Relaxed crystal structures

Zr24IrO47 (P1), relaxed in PBEsol:
{"group": "P1", "cell": {"a": 10.358, "b": 5.217, "c": 15.884, "alpha": 89.99, "beta": 100.09, "gamma": 89.89}, "sites": [["Zr", "1a", 0.138, 0.042, 0.07], ["Zr", "1a", 0.6575, 0.0481, 0.0674], ["Zr", "1a", 0.1313, 0.0515, 0.4064], ["Zr", "1a", 0.6322, 0.0551, 0.4023], ["Zr", "1a", 0.1331, 0.0499, 0.7372], ["Zr", "1a", 0.6324, 0.0532, 0.7371], ["Zr", "1a", 0.3475, 0.5296, 0.0976], ["Zr", "1a", 0.8658, 0.5512, 0.0969], ["Zr", "1a", 0.3563, 0.5519, 0.4337], ["Zr", "1a", 0.8547, 0.5509, 0.4308], ["Zr", "1a", 0.356, 0.5517, 0.7664], ["Zr", "1a", 0.8554, 0.5512, 0.7628], ["Zr", "1a", 0.3515, 0.9688, 0.2688], ["Zr", "1a", 0.8588, 0.9631, 0.2647], ["Zr", "1a", 0.356, 0.9669, 0.5997], ["Zr", "1a", 0.856, 0.9653, 0.5972], ["Zr", "1a", 0.3605, 0.9747, 0.9332], ["Zr", "1a", 0.8603, 0.9679, 0.9277], ["Zr", "1a", 0.1328, 0.4655, 0.2401], ["Zr", "1a", 0.6365, 0.4675, 0.2336], ["Zr", "1a", 0.132, 0.4659, 0.5717], ["Zr", "1a", 0.6328, 0.4646, 0.5704], ["Zr", "1a", 0.1325, 0.4673, 0.9012], ["Zr", "1a", 0.6343, 0.4663, 0.9034], ["Ir", "1a", 0.4513, 0.9854, 0.1149], ["O", "1a", 0.536, 0.3821, 0.104], ["O", "1a", 0.0338, 0.339, 0.1152], ["O", "1a", 0.0282, 0.346, 0.4484], ["O", "1a", 0.5267, 0.3361, 0.4508], ["O", "1a", 0.0293, 0.3452, 0.7787], ["O", "1a", 0.5298, 0.3504, 0.7816], ["O", "1a", 0.9635, 0.8459, 0.0524], ["O", "1a", 0.4632, 0.8345, 0.3853], ["O", "1a", 0.9585, 0.8442, 0.3883], ["O", "1a", 0.4593, 0.8479, 0.7229], ["O", "1a", 0.9592, 0.8456, 0.7199], ["O", "1a", 0.4641, 0.6948, 0.2143], ["O", "1a", 0.9642, 0.6704, 0.2222], ["O", "1a", 0.461, 0.6776, 0.5542], ["O", "1a", 0.9583, 0.67, 0.554], ["O", "1a", 0.459, 0.6642, 0.8938], ["O", "1a", 0.9591, 0.6687, 0.8853], ["O", "1a", 0.0303, 0.168, 0.2831], ["O", "1a", 0.5232, 0.1983, 0.2841], ["O", "1a", 0.0296, 0.1688, 0.6135], ["O", "1a", 0.5276, 0.1766, 0.6162], ["O", "1a", 0.0304, 0.1676, 0.9452], ["O", "1a", 0.5393, 0.156, 0.9451], ["O", "1a", 0.2133, 0.7604, 0.1652], ["O", "1a", 0.7334, 0.7612, 0.1604], ["O", "1a", 0.2196, 0.7662, 0.4963], ["O", "1a", 0.7189, 0.7661, 0.4928], ["O", "1a", 0.2198, 0.7665, 0.8276], ["O", "1a", 0.7195, 0.7646, 0.826], ["O", "1a", 0.2603, 0.2702, 0.0013], ["O", "1a", 0.781, 0.2793, 0.003], ["O", "1a", 0.2691, 0.2635, 0.3444], ["O", "1a", 0.7686, 0.265, 0.3389], ["O", "1a", 0.2689, 0.268, 0.6753], ["O", "1a", 0.769, 0.2661, 0.6724], ["O", "1a", 0.2667, 0.2548, 0.178], ["O", "1a", 0.7749, 0.2527, 0.1733], ["O", "1a", 0.2685, 0.2521, 0.5095], ["O", "1a", 0.7688, 0.2514, 0.5061], ["O", "1a", 0.2714, 0.2505, 0.8404], ["O", "1a", 0.7699, 0.2503, 0.8379], ["O", "1a", 0.2199, 0.7491, 0.3315], ["O", "1a", 0.7184, 0.7505, 0.3249], ["O", "1a", 0.22, 0.7514, 0.6617], ["O", "1a", 0.7191, 0.7528, 0.6598], ["O", "1a", 0.2219, 0.7461, 0.9936], ["O", "1a", 0.7251, 0.7548, 0.9927]]}

RhZr24O47 (P1), relaxed in PBEsol:
{"group": "P1", "cell": {"a": 10.321, "b": 5.221, "c": 15.886, "alpha": 89.94, "beta": 99.89, "gamma": 89.84}, "sites": [["Zr", "1a", 0.138, 0.042, 0.07], ["Zr", "1a", 0.6533, 0.0482, 0.0685], ["Zr", "1a", 0.1327, 0.0502, 0.4055], ["Zr", "1a", 0.6337, 0.0542, 0.4025], ["Zr", "1a", 0.1332, 0.0481, 0.7366], ["Zr", "1a", 0.6335, 0.0508, 0.7373], ["Zr", "1a", 0.3502, 0.5359, 0.097], ["Zr", "1a", 0.8644, 0.5497, 0.0972], ["Zr", "1a", 0.3571, 0.5504, 0.4329], ["Zr", "1a", 0.8558, 0.5501, 0.4306], ["Zr", "1a", 0.3567, 0.5491, 0.7652], ["Zr", "1a", 0.8561, 0.5491, 0.7631], ["Zr", "1a", 0.3542, 0.9665, 0.2679], ["Zr", "1a", 0.8593, 0.9629, 0.2645], ["Zr", "1a", 0.3569, 0.965, 0.599], ["Zr", "1a", 0.8565, 0.9632, 0.597], ["Zr", "1a", 0.3596, 0.9695, 0.9302], ["Zr", "1a", 0.8602, 0.9645, 0.9285], ["Zr", "1a", 0.1342, 0.4639, 0.2391], ["Zr", "1a", 0.6363, 0.4681, 0.234], ["Zr", "1a", 0.1331, 0.4642, 0.571], ["Zr", "1a", 0.6338, 0.463, 0.5704], ["Zr", "1a", 0.1337, 0.4634, 0.9017], ["Zr", "1a", 0.6349, 0.4631, 0.904], ["Rh", "1a", 0.4447, 0.9884, 0.1117], ["O", "1a", 0.5381, 0.3816, 0.1055], ["O", "1a", 0.0342, 0.338, 0.115], ["O", "1a", 0.0297, 0.3452, 0.4479], ["O", "1a", 0.5281, 0.3357, 0.4506], ["O", "1a", 0.0298, 0.3426, 0.7792], ["O", "1a", 0.5307, 0.3471, 0.7816], ["O", "1a", 0.9638, 0.8425, 0.0524], ["O", "1a", 0.4641, 0.8342, 0.3853], ["O", "1a", 0.9596, 0.8439, 0.3881], ["O", "1a", 0.4599, 0.8457, 0.7226], ["O", "1a", 0.9598, 0.8432, 0.7197], ["O", "1a", 0.4653, 0.6957, 0.2139], ["O", "1a", 0.9639, 0.6677, 0.222], ["O", "1a", 0.4616, 0.675, 0.554], ["O", "1a", 0.9593, 0.6685, 0.5538], ["O", "1a", 0.4592, 0.6608, 0.8925], ["O", "1a", 0.9604, 0.6676, 0.8855], ["O", "1a", 0.0316, 0.1663, 0.2823], ["O", "1a", 0.5252, 0.1951, 0.2837], ["O", "1a", 0.0303, 0.1674, 0.6133], ["O", "1a", 0.5289, 0.1741, 0.6161], ["O", "1a", 0.0317, 0.1662, 0.9459], ["O", "1a", 0.538, 0.1543, 0.9457], ["O", "1a", 0.2141, 0.7591, 0.1642], ["O", "1a", 0.7314, 0.7632, 0.1605], ["O", "1a", 0.2203, 0.7648, 0.4955], ["O", "1a", 0.7196, 0.765, 0.493], ["O", "1a", 0.2197, 0.7638, 0.8265], ["O", "1a", 0.72, 0.7624, 0.8266], ["O", "1a", 0.2658, 0.2646, 0.0031], ["O", "1a", 0.7798, 0.2755, 0.0039], ["O", "1a", 0.2705, 0.2633, 0.3433], ["O", "1a", 0.7703, 0.2648, 0.3393], ["O", "1a", 0.2699, 0.2659, 0.6746], ["O", "1a", 0.7701, 0.2642, 0.6729], ["O", "1a", 0.2703, 0.2519, 0.1763], ["O", "1a", 0.7748, 0.2515, 0.1737], ["O", "1a", 0.27, 0.2499, 0.5088], ["O", "1a", 0.7701, 0.25, 0.5064], ["O", "1a", 0.2714, 0.2489, 0.8397], ["O", "1a", 0.7709, 0.2476, 0.8386], ["O", "1a", 0.2208, 0.7478, 0.3305], ["O", "1a", 0.7195, 0.7502, 0.3254], ["O", "1a", 0.2206, 0.7493, 0.6609], ["O", "1a", 0.7196, 0.7503, 0.6601], ["O", "1a", 0.2228, 0.7433, 0.9927], ["O", "1a", 0.7241, 0.753, 0.9934]]}

Zr24IrO47 (P1), relaxed in r2SCAN:
{"group": "P1", "cell": {"a": 10.395, "b": 5.243, "c": 15.968, "alpha": 89.97, "beta": 99.76, "gamma": 89.84}, "sites": [["Zr", "1a", 0.138, 0.042, 0.07], ["Zr", "1a", 0.6589, 0.0495, 0.0684], ["Zr", "1a", 0.1332, 0.0513, 0.4062], ["Zr", "1a", 0.6342, 0.0549, 0.4024], ["Zr", "1a", 0.1342, 0.0497, 0.7371], ["Zr", "1a", 0.6338, 0.0529, 0.7371], ["Zr", "1a", 0.3503, 0.533, 0.0973], ["Zr", "1a", 0.8673, 0.5511, 0.0971], ["Zr", "1a", 0.3588, 0.5516, 0.4333], ["Zr", "1a", 0.8574, 0.5509, 0.4308], ["Zr", "1a", 0.3581, 0.551, 0.7657], ["Zr", "1a", 0.8577, 0.5508, 0.7627], ["Zr", "1a", 0.3547, 0.9694, 0.2685], ["Zr", "1a", 0.8616, 0.9653, 0.2648], ["Zr", "1a", 0.3585, 0.9686, 0.5993], ["Zr", "1a", 0.8583, 0.9673, 0.597], ["Zr", "1a", 0.3618, 0.9747, 0.9319], ["Zr", "1a", 0.862, 0.9695, 0.9276], ["Zr", "1a", 0.1347, 0.4671, 0.2399], ["Zr", "1a", 0.6377, 0.4711, 0.2341], ["Zr", "1a", 0.1337, 0.4678, 0.5716], ["Zr", "1a", 0.6345, 0.4667, 0.5704], ["Zr", "1a", 0.1338, 0.4682, 0.9017], ["Zr", "1a", 0.6355, 0.468, 0.9036], ["Ir", "1a", 0.4486, 0.9824, 0.1102], ["O", "1a", 0.54, 0.3854, 0.1063], ["O", "1a", 0.0351, 0.3389, 0.1155], ["O", "1a", 0.0307, 0.3457, 0.4488], ["O", "1a", 0.5295, 0.3384, 0.4505], ["O", "1a", 0.0309, 0.3445, 0.7794], ["O", "1a", 0.5316, 0.3496, 0.7819], ["O", "1a", 0.9644, 0.8455, 0.0521], ["O", "1a", 0.4646, 0.8377, 0.3855], ["O", "1a", 0.9609, 0.8441, 0.388], ["O", "1a", 0.461, 0.8474, 0.7223], ["O", "1a", 0.961, 0.8451, 0.7193], ["O", "1a", 0.4652, 0.692, 0.2161], ["O", "1a", 0.9661, 0.6716, 0.2219], ["O", "1a", 0.4627, 0.6783, 0.5538], ["O", "1a", 0.9604, 0.6722, 0.5536], ["O", "1a", 0.4605, 0.666, 0.8928], ["O", "1a", 0.9607, 0.6713, 0.8848], ["O", "1a", 0.0328, 0.1697, 0.2834], ["O", "1a", 0.5269, 0.1941, 0.2829], ["O", "1a", 0.0315, 0.1712, 0.6139], ["O", "1a", 0.5299, 0.1778, 0.6163], ["O", "1a", 0.0317, 0.1701, 0.9458], ["O", "1a", 0.5403, 0.1596, 0.9458], ["O", "1a", 0.2147, 0.7604, 0.1645], ["O", "1a", 0.7355, 0.7642, 0.1605], ["O", "1a", 0.222, 0.7671, 0.4956], ["O", "1a", 0.7213, 0.7673, 0.4925], ["O", "1a", 0.2216, 0.7663, 0.8265], ["O", "1a", 0.7214, 0.7653, 0.8256], ["O", "1a", 0.2627, 0.2704, 0.0024], ["O", "1a", 0.7819, 0.2809, 0.0035], ["O", "1a", 0.2712, 0.2643, 0.3445], ["O", "1a", 0.7708, 0.2669, 0.3396], ["O", "1a", 0.2704, 0.2684, 0.6754], ["O", "1a", 0.7705, 0.2669, 0.6729], ["O", "1a", 0.2687, 0.2535, 0.1781], ["O", "1a", 0.7767, 0.253, 0.1739], ["O", "1a", 0.2705, 0.253, 0.5097], ["O", "1a", 0.7707, 0.2525, 0.5066], ["O", "1a", 0.2724, 0.2514, 0.8406], ["O", "1a", 0.7712, 0.2507, 0.8383], ["O", "1a", 0.2227, 0.7496, 0.3308], ["O", "1a", 0.7212, 0.7527, 0.325], ["O", "1a", 0.2222, 0.7523, 0.6609], ["O", "1a", 0.7213, 0.7533, 0.6594], ["O", "1a", 0.2216, 0.7474, 0.9923], ["O", "1a", 0.7264, 0.7571, 0.9926]]}

Zr24IrO47 (P1), relaxed in r2SCAN:
{"group": "P1", "cell": {"a": 10.387, "b": 5.23, "c": 16.275, "alpha": 88.47, "beta": 100.15, "gamma": 89.9}, "sites": [["Zr", "1a", 0.125, 0.022, 0.076], ["Zr", "1a", 0.649, 0.0259, 0.0653], ["Zr", "1a", 0.1447, 0.0112, 0.4023], ["Zr", "1a", 0.6459, 0.0146, 0.4003], ["Zr", "1a", 0.1475, -0.0158, 0.7287], ["Zr", "1a", 0.65, -0.0119, 0.7309], ["Zr", "1a", 0.3674, 0.5649, 0.1035], ["Zr", "1a", 0.8629, 0.5146, 0.0943], ["Zr", "1a", 0.3713, 0.511, 0.4281], ["Zr", "1a", 0.8698, 0.5096, 0.4264], ["Zr", "1a", 0.3755, 0.479, 0.7541], ["Zr", "1a", 0.8752, 0.4854, 0.7578], ["Zr", "1a", 0.3675, 0.9461, 0.2646], ["Zr", "1a", 0.8701, 0.9336, 0.261], ["Zr", "1a", 0.373, 0.9119, 0.5918], ["Zr", "1a", 0.8716, 0.9099, 0.5915], ["Zr", "1a", 0.3777, 0.8796, 0.9095], ["Zr", "1a", 0.8775, 0.8918, 0.9233], ["Zr", "1a", 0.1426, 0.441, 0.2392], ["Zr", "1a", 0.6454, 0.4365, 0.2343], ["Zr", "1a", 0.1469, 0.414, 0.5653], ["Zr", "1a", 0.6482, 0.4128, 0.5659], ["Zr", "1a", 0.1504, 0.3786, 0.8964], ["Zr", "1a", 0.6564, 0.3997, 0.8967], ["Ir", "1a", 0.3406, 0.1304, 0.034], ["O", "1a", 0.5433, 0.3144, 0.1143], ["O", "1a", 0.032, 0.2983, 0.1234], ["O", "1a", 0.0388, 0.2861, 0.4487], ["O", "1a", 0.5415, 0.2918, 0.4475], ["O", "1a", 0.04, 0.2505, 0.7799], ["O", "1a", 0.5469, 0.2665, 0.7756], ["O", "1a", 0.4772, 0.8127, 0.0441], ["O", "1a", 0.978, 0.762, 0.0413], ["O", "1a", 0.476, 0.7994, 0.3812], ["O", "1a", 0.9765, 0.7875, 0.3788], ["O", "1a", 0.4789, 0.7733, 0.7105], ["O", "1a", 0.9807, 0.7606, 0.7077], ["O", "1a", 0.4801, 0.6789, 0.2154], ["O", "1a", 0.9731, 0.6671, 0.2109], ["O", "1a", 0.4777, 0.6309, 0.5461], ["O", "1a", 0.9775, 0.6374, 0.5435], ["O", "1a", 0.4856, 0.6007, 0.8727], ["O", "1a", 0.985, 0.6265, 0.8744], ["O", "1a", 0.037, 0.1563, 0.2856], ["O", "1a", 0.537, 0.1649, 0.2831], ["O", "1a", 0.0406, 0.1312, 0.6129], ["O", "1a", 0.5437, 0.1261, 0.6116], ["O", "1a", 0.034, 0.139, 0.9517], ["O", "1a", 0.5525, 0.111, 0.9393], ["O", "1a", 0.2246, 0.7393, 0.1625], ["O", "1a", 0.7312, 0.7383, 0.1531], ["O", "1a", 0.2353, 0.7181, 0.4888], ["O", "1a", 0.7346, 0.7189, 0.4874], ["O", "1a", 0.2391, 0.6889, 0.8134], ["O", "1a", 0.7406, 0.6962, 0.8184], ["O", "1a", 0.7864, 0.2189, 0.0073], ["O", "1a", 0.2801, 0.2298, 0.3431], ["O", "1a", 0.7808, 0.2305, 0.3386], ["O", "1a", 0.2842, 0.2024, 0.6679], ["O", "1a", 0.7855, 0.2044, 0.67], ["O", "1a", 0.2793, 0.2422, 0.1828], ["O", "1a", 0.7811, 0.2245, 0.1738], ["O", "1a", 0.2827, 0.2054, 0.5051], ["O", "1a", 0.7831, 0.2048, 0.5041], ["O", "1a", 0.2857, 0.1784, 0.8304], ["O", "1a", 0.7883, 0.184, 0.8365], ["O", "1a", 0.2339, 0.7203, 0.3255], ["O", "1a", 0.7335, 0.7196, 0.3211], ["O", "1a", 0.2375, 0.692, 0.6515], ["O", "1a", 0.7372, 0.6929, 0.6531], ["O", "1a", 0.2577, 0.6262, 0.9784], ["O", "1a", 0.7358, 0.7005, 0.9856]]}
